Relaxed structures: amorphous SiO2/HfO2 with an oxide layer of 75% Al and 25% Bi

Each slab has the added oxide between SiO2 below and HfO2 above. Learned potentials melted, quenched and relaxed it. DFT then relaxed only its middle, for up to 12 steps.

A slab (Al6Bi2Hf24O108Si24), relaxed in r2SCAN:
164
Lattice="10.5 0 0 0 10.5 0 0 0 29" pbc="T T F"
O 0.8 4.905 5.408
O 2.121 7.28 5.392
O 3.674 9.359 5.697
O 4.831 1.484 5.802
O 0.813 2.128 5.753
O 10.127 7.461 5.763
O 3.021 3.514 5.869
Si 0.868 6.426 5.976
O 6.137 9.443 6.032
Si 1.425 3.586 6.157
O 0.05 10.174 6.166
Si 4.831 10.38 6.276
Si 3.241 7.932 6.364
O 5.405 4.219 6.542
O 4.287 6.705 6.548
Si 4.372 2.923 6.557
Si 9.913 8.779 6.717
O 6.742 6.724 6.785
Si 0.687 0.964 6.903
O 8.355 8.876 6.947
Si 6.857 8.357 7.029
Si 5.452 5.758 7.155
O 2.126 0.716 7.646
O 1.055 6.288 7.594
O 1.073 3.748 7.732
O 2.691 8.242 7.881
O 4.603 10.493 7.868
O 10.264 1.556 8.127
O 4.023 2.496 8.1
O 0.096 8.623 8.179
Si 3.498 0.993 8.498
Si 1.317 7.613 8.484
O 6.269 8.581 8.514
O 5.309 5.519 8.762
Si 0.381 2.865 8.886
O 9.649 3.687 9.471
O 1.235 7.174 10.011
Si 6.559 9.133 9.999
O 3.329 0.836 10.093
O 1.338 2.451 10.106
O 7.312 4.462 10.092
Si 5.819 4.981 10.186
O 6.573 0.186 10.605
O 7.902 8.425 10.569
Si 8.806 4.301 10.677
O 4.896 3.82 10.813
O 5.241 8.703 10.814
O 2.572 5.018 10.935
Si 2.291 1.605 11.103
O 9.388 5.66 11.199
O 5.652 6.202 11.259
Si 1.956 6.484 11.276
O 3.205 7.469 11.485
Si 4.759 7.463 11.639
Si 3.625 4.113 11.779
O 9.506 10.15 11.756
O 8.784 3.212 11.914
Si 8.543 8.901 12.004
O 1.543 0.629 12.096
O 3.018 2.661 12.107
Si 6.384 0.2 12.242
O 1.135 6.464 12.619
Al 9.935 6.305 12.701
O 6.974 1.57 12.842
Al 0.106 0.256 12.894
O 7.264 9.485 12.883
O 4.928 10.394 12.923
O 9.162 7.815 12.958
Si 8.302 2.4 13.18
O 4.016 4.847 13.172
O 4.912 7.666 13.323
O 9.584 1.577 13.822
O 6.74 5.715 13.784
O 9.436 5.287 13.997
Si 4.596 9.221 14.001
Al 5.056 5.896 14.089
O 3.063 9.324 14.407
O 7.787 3.332 14.458
Si 7.983 5.04 14.509
O 0.297 10.103 14.534
O 5.461 9.231 15.349
Al 9.932 0.819 15.515
Bi 3.007 3.834 15.686
O 4.534 5.613 15.742
Hf 1.791 9.504 15.868
O 1.228 4.821 16.01
Bi 7.33 8.686 16.046
O 7.773 5.197 16.08
O 0.962 7.84 16.178
O 8.42 1.095 16.341
O 5.611 1.935 16.322
Hf 7.324 2.879 16.549
O 0.737 0.693 16.721
O 3.19 2.326 17.384
Hf 1.335 6.304 17.352
O 6.522 7.19 17.481
O 3.185 7.372 17.484
O 3.069 10.019 17.515
O 9.026 3.748 17.635
O 9.317 9.409 17.749
O 6.61 9.883 17.665
Hf 4.635 0.922 17.795
O 6.244 4.405 17.792
O 3.012 4.852 17.775
Hf 4.682 6.038 17.872
O 9.853 6.53 17.921
Hf 8.09 5.676 18.059
Al 8.189 0.36 18.245
O 7.033 1.83 18.449
Al 0.638 0.704 18.506
O 9.54 1.36 18.871
Hf 2.993 8.63 19.14
O 1.29 2.153 19.232
Hf 2.85 3.4 19.199
O 1.288 7.454 19.209
Hf 9.99 3.287 19.322
Hf 9.864 8.25 19.269
Hf 6.413 8.567 19.333
O 4.532 2.119 19.449
O 4.715 7.398 19.429
Hf 6.164 3.301 19.458
O 8.033 7.265 19.526
O 1.069 9.902 19.62
O 4.685 9.952 19.632
O 1.058 4.596 19.661
O 4.61 4.719 19.741
O 8.08 4.464 19.797
O 7.974 9.928 19.838
O 2.849 3.491 21.403
O 6.347 3.493 21.405
O 9.848 3.488 21.407
O 2.849 8.739 21.419
O 6.347 8.741 21.419
O 9.848 8.737 21.418
O 2.849 0.765 21.606
O 6.352 0.766 21.608
O 9.849 0.76 21.611
O 2.848 6.018 21.604
O 6.354 6.018 21.609
O 9.851 6.016 21.605
Hf 1.099 4.903 21.889
Hf 4.6 4.905 21.889
Hf 8.101 4.903 21.892
Hf 1.101 10.151 21.902
Hf 4.599 10.153 21.902
Hf 8.098 10.151 21.904
Hf 2.85 2.242 22.988
Hf 6.35 2.241 22.989
Hf 9.85 2.237 22.991
Hf 2.85 7.484 22.998
Hf 6.351 7.486 23
Hf 9.851 7.484 22.998
O 1.1 1.093 23.421
O 4.6 1.094 23.419
O 8.1 1.092 23.424
O 1.102 3.532 23.36
O 4.596 3.533 23.36
O 8.095 3.53 23.362
O 1.099 6.337 23.42
O 4.599 6.338 23.418
O 8.105 6.337 23.422
O 1.1 8.779 23.374
O 4.598 8.779 23.374
O 8.095 8.777 23.376

A slab (Al6Bi2Hf24O108Si24), relaxed in r2SCAN:
164
Lattice="10.5 0 0 0 10.5 0 0 0 29" pbc="T T F"
O 8.537 1.519 5.426
O 7.318 6.586 5.528
O 7.627 9.33 5.462
O 8.149 4.062 5.701
O 9.685 7.836 5.658
O 0.241 3.421 5.769
O 1.026 5.926 5.932
Si 9.214 2.897 6.085
O 5.529 4.662 6.073
Si 8.112 7.9 6.092
Si 7.677 0.293 6.157
O 2.837 4.144 6.32
Si 7.079 5.138 6.262
Si 0.442 7.311 6.511
O 6.146 0.677 6.59
Si 1.261 4.443 6.57
O 1.574 8.473 6.777
Si 4.309 4.074 6.998
O 4.557 2.524 7.311
O 8.451 0.153 7.574
O 9.367 2.627 7.683
O 7.882 7.853 7.713
Si 5.653 1.527 7.909
O 7.405 5.312 7.854
O 10.353 6.924 7.961
O 3.285 7.091 8.074
O 0.984 4.418 8.19
Si 2.449 8.462 8.16
Si 8.473 1.536 8.443
O 4.376 4.827 8.433
O 7.002 2.208 8.513
O 3.362 9.729 8.508
Si 7.291 6.694 8.702
O 5.745 7.101 8.851
Si 4.351 6.326 9.009
O 5.208 0.77 9.206
Si 10.435 7.862 9.396
O 1.438 8.416 9.42
Si 0.706 4.19 9.741
O 9.442 9.116 9.702
Si 4.172 10.223 9.807
O 8.941 1.159 9.937
O 9.633 4.476 10.011
O 7.834 6.394 10.178
O 1.58 5.349 10.438
O 1.101 2.806 10.523
O 5.066 9.061 10.479
O 4.005 6.132 10.584
O 10.214 6.975 10.732
Si 8.947 10.255 10.764
O 3.328 0.526 10.881
Si 9.164 5.763 10.855
O 7.459 9.937 11.339
Si 2.802 5.5 11.482
Si 6.017 9.279 11.791
O 3.036 3.885 11.897
O 9.984 10.489 12.001
Si 1.686 2.894 12.053
Bi 5.793 3.326 12.096
O 8.998 5.309 12.375
O 6.336 7.836 12.396
Al 3.672 0.588 12.564
O 1.825 1.289 12.672
O 5.834 5.282 12.729
O 2.49 6.427 12.726
O 1.694 9.181 12.733
O 5.141 10.183 12.797
Si 0.758 10.465 12.995
O 0.724 3.586 13.118
O 4.196 2.112 13.348
O 7.186 2.866 13.453
Si 6.273 6.65 13.465
Al 1.578 7.616 13.561
Si 9.16 5.83 13.896
O 10.499 6.739 14.115
O 7.78 6.624 14.168
O 0.383 0.063 14.554
O 5.332 6.927 14.74
Si 4.107 2.298 15.009
Al 6.877 2.902 15.149
O 9.242 4.659 15.05
Bi 0.457 3.168 15.195
O 3.639 3.822 15.331
O 1.774 8.076 15.257
O 3.083 1.216 15.633
O 5.55 1.913 15.572
O 1.306 5.005 15.818
O 6.647 4.509 15.901
Al 0.645 6.751 16.021
Al 0.746 9.556 15.979
Al 5.873 6.065 16.11
O 8.128 2.444 16.255
O 10.077 8.244 16.385
Hf 2.908 4.577 17.099
Hf 8.409 4.565 17.124
O 7.209 6.619 17.203
O 10.287 0.066 17.292
O 1.83 2.799 17.323
O 2.055 9.769 17.325
O 4.588 6.241 17.37
O 1.942 6.656 17.424
O 9.827 6.085 17.472
O 7.67 9.874 17.568
Hf 3.294 1.158 17.703
O 4.59 9.86 17.668
Hf 8.704 1.221 17.754
O 4.28 2.999 17.762
O 9.755 3.125 17.758
Hf 8.568 8.074 17.771
Hf 3.27 8.171 17.919
O 7.099 4.47 18.678
O 7.049 1.397 18.925
O 1.945 4.692 19.016
Hf 6.079 9.983 19.009
Hf 0.736 3.017 19.106
Hf 5.706 2.988 19.137
Hf 0.683 6.323 19.121
Hf 5.93 6.365 19.09
Hf 0.76 10.006 19.076
O 1.92 1.146 19.23
O 7.074 8.108 19.286
O 1.906 8.25 19.375
O 9.842 8.202 19.373
O 4.628 1.137 19.524
O 4.569 7.978 19.478
O 9.83 1.146 19.555
O 9.998 4.725 19.685
O 4.743 4.763 19.655
O 0.547 2.924 21.222
O 5.794 2.928 21.202
O 0.545 6.428 21.225
O 5.793 6.433 21.204
O 0.547 9.93 21.224
O 5.792 9.939 21.2
O 3.265 2.931 21.406
O 8.52 2.925 21.41
O 3.263 6.432 21.402
O 8.52 6.429 21.412
O 3.263 9.932 21.404
O 8.519 9.928 21.408
Hf 4.382 1.182 21.684
Hf 9.637 1.177 21.704
Hf 4.381 4.682 21.685
Hf 9.634 4.677 21.707
Hf 4.38 8.183 21.683
Hf 9.636 8.18 21.707
Hf 1.802 2.928 22.804
Hf 7.042 2.927 22.791
Hf 1.802 6.429 22.805
Hf 7.043 6.43 22.791
Hf 1.802 9.93 22.805
Hf 7.043 9.93 22.789
O 0.506 1.181 23.182
O 2.951 1.179 23.222
O 5.75 1.186 23.161
O 8.192 1.176 23.223
O 0.505 4.679 23.181
O 2.949 4.681 23.22
O 5.749 4.684 23.158
O 8.189 4.677 23.222
O 0.506 8.181 23.182
O 2.95 8.18 23.221
O 5.75 8.189 23.154
O 8.19 8.18 23.224

A slab (Al6Bi2Hf24O108Si24), relaxed in r2SCAN:
164
Lattice="10.5 0 0 0 10.5 0 0 0 29" pbc="T T F"
O 0.289 7.352 5.421
O 8.168 8.371 5.42
O 7.539 0.433 5.58
O 8.546 5.795 5.629
O 2.95 8.216 5.626
O 5.524 9.154 5.551
O 7.878 3.098 5.955
Si 9.219 7.242 5.954
Si 7.068 9.426 6.021
O 3.415 0.221 6.282
O 9.895 1.526 6.348
O 10.325 4.081 6.326
Si 1.636 7.568 6.348
Si 4.06 9.236 6.281
Si 8.732 4.411 6.448
Si 8.265 1.59 6.457
O 1.94 2.366 6.475
Si 0.412 2.685 6.891
O 2.099 6.208 7.121
Si 2.875 1.327 7.326
O 1.203 8.597 7.538
O 9.375 7.399 7.572
O 7.112 9.356 7.653
O 4.313 8.902 7.832
O 7.849 1.303 8.036
O 4.19 2.051 7.972
O 8.316 4.594 7.992
Si 10.303 8.498 8.335
O 9.588 9.929 8.285
O 1.874 0.763 8.516
O 0.317 2.795 8.52
O 5.764 4.244 8.521
O 3.12 4.274 8.546
Si 2.657 5.803 8.595
Si 8.041 10.284 8.621
Si 4.426 3.384 8.874
Si 7.222 4.546 9.131
O 3.954 6.67 9.051
Si 4.212 8.235 9.288
Si 0.87 1.64 9.507
O 1.448 5.925 9.664
O 7.299 5.973 9.906
O 0.017 8.133 9.879
O 5.595 8.422 10.072
O 7.641 10.004 10.149
O 7.71 3.416 10.16
O 2.967 8.762 10.195
O 10.122 0.892 10.31
O 4.574 2.985 10.458
Si 0.534 6.808 10.633
O 1.326 2.341 10.957
Si 6.745 8.97 11.019
O 9.725 6.043 11.142
Si 8.114 6.229 11.289
O 7.706 7.775 11.644
Si 10.447 1.751 11.697
Si 7.845 3.455 11.767
Si 2.691 8.418 11.766
O 1.411 7.293 11.934
Si 4.933 2.741 12.045
O 9.275 2.787 12.127
O 6.561 2.691 12.322
O 7.741 5.008 12.289
O 6.284 9.739 12.338
O 3.965 7.746 12.41
O 2.114 9.757 12.448
O 4.543 1.222 12.495
O 0.137 0.838 13
O 4.322 3.837 13.024
Si 5.356 0.115 13.377
Si 1.122 10.197 13.652
O 1.853 4.943 13.895
O 9.139 6.954 13.942
O 0.158 8.915 13.978
Bi 8.536 9.026 14.002
Al 4.191 8.01 14.148
Hf 1.057 6.631 14.219
O 4.345 9.732 14.209
Al 3.291 4.122 14.413
O 6.421 0.712 14.459
O 5.647 7.26 14.728
O 2.603 7.561 14.773
O 1.679 0.19 15.023
O 3.142 2.553 15.17
Bi 5.427 2.099 15.78
O 4.208 4.932 15.789
Al 5.61 5.99 15.844
Hf 8.735 6.583 15.841
O 0.142 5.91 15.941
O 7.259 5.265 16.024
Al 2.489 1.236 16.084
O 8.314 8.58 16.173
O 4.024 0.787 16.874
O 1.474 1.323 17.536
O 6.554 1.341 17.497
O 5.523 6.379 17.605
O 9.21 3.652 17.706
O 2.149 3.822 17.679
O 5.692 3.767 17.826
O 9.052 6.197 17.831
O 2.219 6.321 17.822
O 9.403 0.432 17.86
O 5.59 9.271 17.901
Hf 7.484 10.101 17.879
Hf 0.495 4.931 17.957
Hf 3.865 4.908 18.031
O 2.252 9.448 18.047
Hf 7.483 4.696 18.162
Al 3.972 10.019 18.272
Al 0.642 10.328 18.252
O 0.172 8.667 18.956
Hf 9.264 2.117 19.18
Hf 2.132 2.322 19.217
Hf 5.639 7.587 19.232
Hf 2.134 7.701 19.215
O 7.595 8.547 19.184
Hf 5.716 2.202 19.251
O 3.913 3.335 19.42
Hf 9.205 7.422 19.387
O 0.423 3.393 19.474
O 4.038 0.798 19.58
O 7.513 3.235 19.558
O 3.932 8.589 19.552
O 7.451 0.701 19.691
O 7.376 6.031 19.715
O 0.428 6.119 19.676
O 4.057 6.064 19.706
O 0.544 0.817 19.771
O 2.219 1.958 21.363
O 5.715 1.955 21.361
O 9.219 1.953 21.361
O 2.211 7.207 21.357
O 5.718 7.204 21.359
O 9.22 7.204 21.359
O 9.218 4.675 21.548
O 2.217 4.68 21.552
O 5.718 4.678 21.553
O 2.218 9.932 21.554
O 5.718 9.928 21.551
O 9.218 9.928 21.55
Hf 0.469 0.548 21.844
Hf 3.969 0.549 21.845
Hf 7.468 0.546 21.843
Hf 0.467 5.798 21.841
Hf 3.967 5.796 21.84
Hf 7.469 5.795 21.841
Hf 2.217 3.213 22.945
Hf 5.718 3.211 22.944
Hf 9.218 3.211 22.943
Hf 2.216 8.461 22.942
Hf 5.717 8.461 22.941
Hf 9.218 8.46 22.942
O 0.468 1.92 23.317
O 3.968 1.921 23.318
O 7.467 1.919 23.313
O 0.467 7.169 23.315
O 3.964 7.171 23.308
O 7.469 7.169 23.311
O 0.466 4.362 23.37
O 3.967 4.363 23.37
O 7.469 4.362 23.371
O 0.467 9.611 23.371
O 3.968 9.611 23.371
O 7.467 9.61 23.37

A slab (Al6Bi2Hf24O108Si24), relaxed in r2SCAN:
164
Lattice="10.5 0 0 0 10.5 0 0 0 29" pbc="T T F"
O 8.62 4.161 5.387
O 0.747 5.16 5.545
O 5.714 4.137 5.579
O 2.702 7.331 5.672
O 5.277 7.773 5.859
O 3.892 2.138 6.007
O 7.341 6.293 5.996
Si 7.195 4.681 6.057
Si 10.064 4.243 6.206
O 3.81 9.864 6.184
O 3.202 4.806 6.295
Si 2.022 5.938 6.261
Si 4.367 3.67 6.429
Si 3.845 8.242 6.426
O 0.061 2.708 6.556
O 7.486 8.92 6.645
Si 6.628 7.547 6.712
O 9.301 0.423 6.825
Si 3.911 0.792 6.965
Si 8.727 9.537 7.476
O 7.202 4.192 7.595
O 1.394 6.51 7.644
O 9.757 8.275 7.558
Si 9.943 1.676 7.68
O 9.688 4.899 7.658
O 2.667 0.768 7.975
O 5.21 1.019 7.961
O 4.679 3.568 8.019
O 3.847 7.892 8.03
O 6.277 7.185 8.279
Si 0.535 7.675 8.365
Si 8.517 4.153 8.515
O 8.979 2.593 8.631
O 1.433 8.998 8.608
O 0.371 0.977 8.811
Si 5.148 2.332 8.947
O 8.257 10.079 8.926
Si 1.675 0.043 9.012
Si 4.896 7.31 9.137
O 6.53 2.652 9.727
O 4.283 5.955 9.797
O 0.015 7.244 9.814
O 8.115 4.781 9.919
O 4.045 2.188 10.119
O 5.431 8.125 10.434
Si 7.682 10.203 10.419
O 6.133 0.241 10.507
O 2.071 0.064 10.582
O 1.895 5.693 10.78
Si 6.683 1.717 11.043
Si 0.533 6.474 11.118
Si 3.455 5.622 11.171
O 8.197 1.084 11.258
O 7.8 8.874 11.329
Si 8.311 5.161 11.475
O 9.898 5.44 11.511
Si 6.546 7.854 11.593
Si 4.153 2.598 11.684
O 7.222 6.394 11.703
O 3.837 4.176 11.8
Si 2.424 0.16 12.167
O 5.714 2.307 12.193
O 3.745 6.755 12.265
O 0.608 7.435 12.441
O 3.204 1.577 12.467
O 3.401 9.405 12.527
O 8.156 4.071 12.626
O 5.749 8.202 12.994
Si 4.074 8.073 13.145
O 1.162 0.238 13.172
Si 0.24 6.62 13.815
O 1.114 5.297 13.897
O 9.118 6.247 13.982
Bi 8.127 0.5 14.309
Al 8.778 4.37 14.304
O 3.67 7.781 14.658
O 8.54 2.634 14.845
O 8.498 8.784 14.77
Hf 1.213 0.951 15.041
O 1.664 2.784 15.022
O 7.188 4.765 15.129
O 0.699 7.624 15.089
Bi 7.325 6.993 15.163
Al 1.267 4.404 15.453
O 9.838 0.244 15.644
O 6.555 0.981 15.721
O 2.698 10.421 15.691
O 9.993 4.65 15.804
Al 2.455 7.363 15.819
Al 9.782 8.425 15.936
Hf 7.052 3.06 16.179
O 2.454 5.606 16.204
O 8.849 7.027 16.73
O 5.347 3.777 17.322
O 0.178 8.969 17.332
O 2.592 8.184 17.4
O 1.106 1.032 17.509
O 4.547 1.256 17.49
O 8.116 1.667 17.489
O 1.167 3.914 17.543
O 4.877 9.273 17.462
O 8.008 9.519 17.551
Hf 3.01 10.42 17.608
Hf 6.316 0.217 17.725
O 7.982 4.268 17.668
Hf 9.709 0.269 17.846
Hf 9.891 5.292 17.785
Al 2.59 5.184 17.98
Al 5.811 5.234 18.284
O 4.176 6.062 18.378
O 1.258 6.196 18.515
O 6.501 6.853 18.509
Hf 4.585 8.001 18.949
Hf 1.19 2.559 19.049
Hf 4.586 2.605 19.039
Hf 0.966 8.068 18.986
Hf 8.056 8.085 19.013
Hf 8.121 2.851 19.159
O 9.59 6.871 19.159
O 2.868 1.446 19.267
O 6.362 1.572 19.276
O 9.842 1.638 19.328
O 2.921 4.014 19.384
O 9.815 4.125 19.503
O 2.819 9.17 19.529
O 6.281 9.265 19.544
O 6.242 4.156 19.618
O 9.797 9.442 19.553
O 1.062 2.905 21.185
O 4.56 2.91 21.182
O 8.068 2.904 21.184
O 1.065 8.154 21.192
O 4.564 8.158 21.19
O 8.073 8.153 21.193
O 1.06 0.182 21.388
O 4.562 0.184 21.382
O 8.065 0.18 21.387
O 1.063 5.432 21.386
O 4.564 5.436 21.378
O 8.065 5.433 21.382
Hf 2.814 4.322 21.666
Hf 6.313 4.323 21.665
Hf 9.814 4.319 21.67
Hf 2.811 9.57 21.675
Hf 6.312 9.571 21.674
Hf 9.814 9.568 21.679
Hf 1.061 1.659 22.773
Hf 4.561 1.66 22.767
Hf 8.063 1.657 22.771
Hf 1.064 6.905 22.777
Hf 4.566 6.906 22.772
Hf 8.067 6.904 22.776
O 2.811 2.954 23.141
O 6.31 2.953 23.137
O 9.812 2.953 23.146
O 2.813 8.202 23.149
O 6.315 8.202 23.146
O 2.812 0.514 23.197
O 6.31 0.513 23.195
O 9.811 0.511 23.201
O 2.818 5.759 23.194
O 6.314 5.76 23.193
O 9.813 5.758 23.198
O 9.817 8.2 23.155

A slab (Al6Bi2Hf24O108Si24), relaxed in r2SCAN:
164
Lattice="10.5 0 0 0 10.5 0 0 0 29" pbc="T T F"
O 6.755 5.609 5.438
O 3.919 6.022 5.428
O 9.316 6.219 5.446
O 10.026 8.776 5.445
O 8.464 3.611 5.613
O 1.366 6.71 5.611
O 8.96 0.891 5.827
Si 8.218 5.173 6.012
Si 10.4 7.28 6.013
O 2.693 2.35 6.125
Si 5.292 5.45 6.112
O 5.055 3.831 6.179
O 0.951 0.298 6.293
Si 9.948 10.167 6.295
Si 8.991 2.382 6.532
Si 2.692 6.386 6.463
O 4.995 1.237 6.82
Si 4.161 2.634 6.797
O 0.071 2.704 6.804
Si 1.38 1.749 6.891
O 3.12 7.67 7.357
O 5.299 9.043 7.431
O 5.401 6.365 7.479
O 2.547 5.173 7.556
O 8.339 5.241 7.631
O 10.437 7.407 7.643
O 9.418 9.768 7.793
Si 5.199 0.071 7.946
O 8.08 2.36 7.886
Si 4.609 7.704 8.014
O 3.86 3.095 8.319
O 1.715 1.569 8.454
Si 9.597 8.398 8.643
O 6.625 0.3 8.653
O 3.906 0.121 8.924
Si 3.162 4.442 8.884
O 8.208 7.57 8.912
Si 7.455 1.6 9.139
Si 8.342 5.941 9.072
Si 2.501 0.592 9.482
O 1.783 4.144 9.687
O 4.762 7.678 9.651
O 1.81 9.648 9.726
O 6.437 2.622 9.896
O 4.207 5.053 9.899
O 7.209 5.18 9.941
O 9.768 5.836 9.896
O 8.712 1.329 10.109
O 9.938 8.932 10.13
Si 6.851 3.882 10.842
Si 0.872 8.999 10.845
O 2.629 1.268 10.969
O 0.247 2.707 11.2
Si 1.368 3.901 11.222
O 1.134 7.457 11.213
Si 10.37 6.367 11.329
Si 5.059 7.545 11.28
Si 9.212 2.158 11.42
Si 4.155 4.855 11.522
O 8.189 3.421 11.653
O 6.517 7.113 11.818
O 5.599 4.166 11.855
O 4.689 8.991 11.893
O 2.878 3.917 11.97
O 0.622 5.105 11.983
O 4.065 6.4 11.989
O 9.26 7.011 12.245
O 1.019 10.018 12.167
Si 2.225 0.722 12.44
O 9.106 1.085 12.59
Al 7.744 7.203 13.034
O 3.329 0.206 13.42
O 1.249 1.641 13.37
Al 10.278 0.398 13.615
Bi 5.337 9.951 13.601
O 7.429 8.696 13.963
O 10.164 9.347 14.457
O 10.404 4.106 14.728
O 8.315 6.475 14.658
Al 0.806 2.643 14.817
Bi 1.878 8.36 14.901
O 4.319 8.697 14.945
O 10.085 1.398 15.079
Hf 8.726 8.422 15.443
Hf 9.477 5.32 15.843
O 2.047 2.833 15.964
O 0.037 7.063 15.964
O 5.995 6.658 16.212
Al 8.908 1.212 16.297
O 7.791 2.518 16.35
Al 4.584 7.631 16.286
O 1.866 9.866 16.298
O 7.905 10.236 16.32
O 2.865 7.104 16.49
O 4.567 2.84 16.87
Si 3.003 2.966 17.209
O 8.073 4.999 17.444
O 0.1 5.022 17.646
O 8.14 8.076 17.576
O 10.075 0.994 17.676
Hf 6.465 3.054 17.654
Hf 1.448 6.54 17.919
O 5.199 8.393 17.863
Hf 6.737 6.48 18.033
Hf 6.787 9.761 18.03
O 5.961 1.069 18.09
O 2.748 4.36 18.1
O 0.566 8.377 18.15
Hf 1.418 10.333 18.113
O 5.601 4.839 18.154
O 2.677 1.661 18.256
O 7.982 2.948 19.167
Hf 9.355 4.755 19.241
O 3.043 6.825 19.194
O 3.086 9.768 19.163
Hf 4.33 1.052 19.363
Hf 4.134 5.014 19.417
Hf 9.439 8.223 19.36
O 8.193 10.014 19.375
Hf 9.294 1.427 19.469
Al 4.213 8.297 19.547
O 8.25 6.512 19.563
O 0.006 3.03 19.85
O 4.989 2.979 19.786
O 0.253 6.441 19.788
O 5.434 6.706 19.826
O 5.462 9.849 19.873
O 0.194 10.171 19.868
O 4.225 1.267 21.479
O 9.475 1.272 21.477
O 4.229 4.768 21.48
O 9.478 4.774 21.478
O 4.23 8.273 21.482
O 9.482 8.266 21.48
O 1.5 1.267 21.673
O 6.749 1.268 21.676
O 1.504 4.768 21.675
O 6.753 4.769 21.674
O 1.508 8.267 21.673
O 6.756 8.266 21.675
Hf 0.386 3.018 21.96
Hf 5.635 3.019 21.963
Hf 0.388 6.519 21.964
Hf 5.639 6.517 21.964
Hf 0.388 10.016 21.96
Hf 5.636 10.017 21.964
Hf 2.971 1.266 23.062
Hf 8.22 1.268 23.061
Hf 2.971 4.765 23.063
Hf 8.223 4.768 23.063
Hf 2.974 8.266 23.065
Hf 8.225 8.267 23.064
O 4.262 3.017 23.432
O 9.513 3.02 23.429
O 4.266 6.515 23.433
O 9.516 6.518 23.435
O 4.266 10.019 23.437
O 9.515 10.02 23.428
O 1.822 3.015 23.489
O 7.072 3.02 23.49
O 1.825 6.518 23.493
O 7.076 6.517 23.492
O 1.823 10.016 23.489
O 7.074 10.016 23.49

A slab (Al6Bi2Hf24O108Si24), relaxed in r2SCAN:
164
Lattice="10.5 0 0 0 10.5 0 0 0 29" pbc="T T F"
O 10.09 9.16 5.33
O 9.346 1.275 5.414
O 10.116 6.56 5.399
O 9.196 4.045 5.545
O 2.081 8.043 5.639
Si 0.441 7.893 5.911
O 7.469 5.895 6.08
Si 9.2 10.285 6.106
Si 9.087 5.543 6.191
O 4.703 9.292 6.229
O 7.614 9.796 6.202
Si 9.341 2.633 6.335
O 5.853 1.203 6.396
O 4.55 5.86 6.386
Si 3.198 8.731 6.711
Si 6.062 10.117 6.741
O 5.995 3.833 6.857
Si 6.083 5.442 6.853
O 0.166 2.857 7.237
Si 6.465 2.39 7.339
O 8.076 2.392 7.314
O 2.293 9.936 7.306
O 10.027 10.475 7.511
Si 3.392 6.002 7.587
O 0.282 7.858 7.553
O 1.754 5.787 7.654
O 9.614 5.577 7.767
O 3.493 7.612 7.864
Si 1.002 10.329 8.205
O 6.267 6.156 8.296
Si 0.398 6.431 8.363
O 6.15 9.936 8.358
O 3.85 4.76 8.557
O 1.461 1.271 8.787
Si 0.568 2.601 8.779
O 6.029 2.026 8.857
O 1.447 3.822 9.374
Si 6.275 0.565 9.512
O 9.717 2.457 9.659
Si 3.017 3.985 9.717
O 0.855 9.549 9.652
Si 6.781 5.942 9.837
O 0.334 6.563 9.934
O 7.772 0.571 10.118
O 3.607 2.529 10.184
O 6.909 4.375 10.216
O 8.203 6.625 10.23
O 5.202 0.193 10.646
Si 8.896 1.583 10.732
O 5.626 6.607 10.742
Si 9.621 6.894 10.985
O 3.397 4.655 11.183
O 3.719 8.4 11.21
O 9.594 8.512 11.246
Si 0.274 9.677 11.168
O 9.938 0.574 11.456
O 8.134 2.588 11.748
Si 3.983 3.172 11.664
Si 6.947 3.712 11.716
Si 4.531 9.726 11.725
Si 4.816 7.357 11.883
O 5.538 2.937 11.962
O 9.983 6.133 12.339
O 5.723 8.731 12.381
O 1.245 9.493 12.407
O 3.782 0.097 12.804
O 7.045 4.845 12.808
O 3.118 2.629 12.894
O 4.423 6.538 13.174
Bi 7.917 9.3 13.156
Si 3.268 1.28 13.772
O 8.025 7.298 13.881
Al 1.07 9.7 14.173
O 1.748 0.919 14.296
Al 7.282 5.709 14.257
O 9.854 9.051 14.267
Bi 10.157 6.702 14.377
Al 4.59 6.854 14.87
O 4.213 1.43 15.022
O 8.715 5.023 14.978
O 7.341 9.987 15.087
O 1.846 8.517 15.172
O 10.439 3.166 15.322
O 4.767 8.565 15.313
O 6.07 6.034 15.449
Al 0.903 1.808 15.698
O 0.053 0.353 16.047
Si 9.091 3.74 15.98
O 7.956 2.597 16.101
O 3.637 6.429 16.248
Al 6.08 9.276 16.19
Hf 9.085 9.601 16.255
Hf 2.94 8.177 16.841
O 2.095 2.361 16.854
Hf 3.93 1.426 17.009
O 7.279 8.289 17.033
O 9.827 8.077 17.151
O 5.67 0.12 17.264
O 5.435 2.735 17.413
O 9.228 4.448 17.417
Hf 5.825 6.551 17.536
O 2.795 10.185 17.469
Hf 7.235 1.679 17.764
O 1.626 4.884 18.038
O 4.8 8.23 18.016
O 8.521 10.438 18.052
O 5.007 5.116 18.423
O 1.864 7.864 18.576
O 7.519 6.314 18.685
Hf 8.624 8.018 18.805
Hf 1.741 3.031 18.858
O 3.465 1.808 18.981
O 8.69 2.254 18.997
O 0.661 1.227 19.139
Hf 8.73 4.654 19.307
Hf 1.738 9.963 19.255
O 6.106 1.341 19.443
Hf 5.057 3.371 19.354
Hf 5.354 9.971 19.355
Al 9.451 0.69 19.488
Hf 1.339 6.054 19.493
O 9.929 6.532 19.455
O 10.233 9.433 19.803
O 6.933 3.935 19.919
O 0.142 4.034 19.928
O 7.001 9.012 19.866
O 3.185 4.038 19.97
O 3.497 9.484 20.001
O 1.676 0.076 21.546
O 8.688 0.076 21.548
O 1.671 5.324 21.544
O 5.187 5.321 21.545
O 8.675 5.326 21.547
O 5.188 0.071 21.551
O 1.677 2.8 21.737
O 5.179 2.795 21.735
O 8.677 2.799 21.739
O 5.184 8.048 21.738
O 8.683 8.049 21.744
O 1.682 8.051 21.733
Hf 3.428 3.914 22.025
Hf 6.928 3.918 22.029
Hf 10.426 3.919 22.027
Hf 3.433 9.167 22.03
Hf 6.935 9.166 22.033
Hf 10.432 9.171 22.03
Hf 1.677 1.334 23.129
Hf 5.18 1.333 23.13
Hf 8.68 1.333 23.13
Hf 1.679 6.584 23.124
Hf 5.182 6.58 23.127
Hf 8.681 6.581 23.131
O 3.43 0.042 23.497
O 6.936 0.043 23.502
O 10.433 0.042 23.504
O 3.429 5.291 23.489
O 6.93 5.291 23.503
O 10.426 5.292 23.499
O 3.429 2.483 23.555
O 6.926 2.484 23.559
O 10.427 2.485 23.557
O 3.43 7.731 23.555
O 6.93 7.733 23.56
O 10.435 7.734 23.557
